Relaxed crystal structures

RbPbCl3 (Cmcm), relaxed in r2SCAN+rVV10:
{"group": "Cmcm", "cell": {"a": 4.25, "b": 13.613, "c": 10.722}, "sites": [["Rb", "4c", 0, 0.2505, 0.25], ["Pb", "4a", 0, 0, 0], ["Cl", "4c", 0, 0.9308, 0.25], ["Cl", "8f", 0, 0.3598, 0.552]]}

KGeI3 (Pna21), relaxed in r2SCAN+rVV10:
{"group": "Pna2_1", "cell": {"a": 8.606, "b": 7.777, "c": 11.57}, "sites": [["K", "4a", 0.1056, 0.9522, 0.26], ["Ge", "4a", 0.0318, 0.4754, 0.0316], ["I", "4a", 0.4879, 0.1166, 0.2605], ["I", "4a", 0.3038, 0.6669, 0.0641], ["I", "4a", 0.6823, 0.3219, 0.9623]]}

CsSiBr3 (R3m), relaxed in r2SCAN+rVV10:
{"group": "R3m", "cell": {"a": 7.779, "c": 9.841}, "sites": [["Cs", "3a", 0, 0, 0], ["Si", "3a", 0, 0, 0.4741], ["Br", "9b", 0.155, 0.31, 0.3482]]}

KSnBr3 (Pna21), relaxed in r2SCAN+rVV10:
{"group": "Pna2_1", "cell": {"a": 8.295, "b": 7.464, "c": 11.029}, "sites": [["K", "4a", 0.0974, 0.9595, 0.26], ["Sn", "4a", 0.004, 0.4948, 0.0162], ["Br", "4a", 0.4578, 0.1331, 0.2587], ["Br", "4a", 0.3001, 0.6654, 0.0773], ["Br", "4a", 0.677, 0.3178, 0.9527]]}

RbSnCl3 (Pna21), relaxed in r2SCAN+rVV10:
{"group": "Pna2_1", "cell": {"a": 8.043, "b": 7.578, "c": 10.689}, "sites": [["Rb", "4a", 0.0761, 0.9739, 0.26], ["Sn", "4a", -0.0054, 0.4951, 0.0171], ["Cl", "4a", 0.4576, 0.1158, 0.249], ["Cl", "4a", 0.2673, 0.6616, 0.0764], ["Cl", "4a", 0.6684, 0.2817, 0.9634]]}

NaGeI3 (R3c), relaxed in r2SCAN+rVV10:
{"group": "R3c", "cell": {"a": 7.634, "c": 21.584}, "sites": [["Na", "6a", 0, 0, 0.3], ["Ge", "6a", 0, 0, -0.0043], ["I", "18b", 0.0226, 0.3295, 0.06]]}

KGeBr3 (Pna21), relaxed in r2SCAN+rVV10:
{"group": "Pna2_1", "cell": {"a": 8.147, "b": 7.259, "c": 10.869}, "sites": [["K", "4a", 0.1041, 0.9546, 0.26], ["Ge", "4a", 0.0291, 0.4775, 0.0309], ["Br", "4a", 0.485, 0.1161, 0.2537], ["Br", "4a", 0.2965, 0.6566, 0.0674], ["Br", "4a", 0.6734, 0.3167, 0.9638]]}
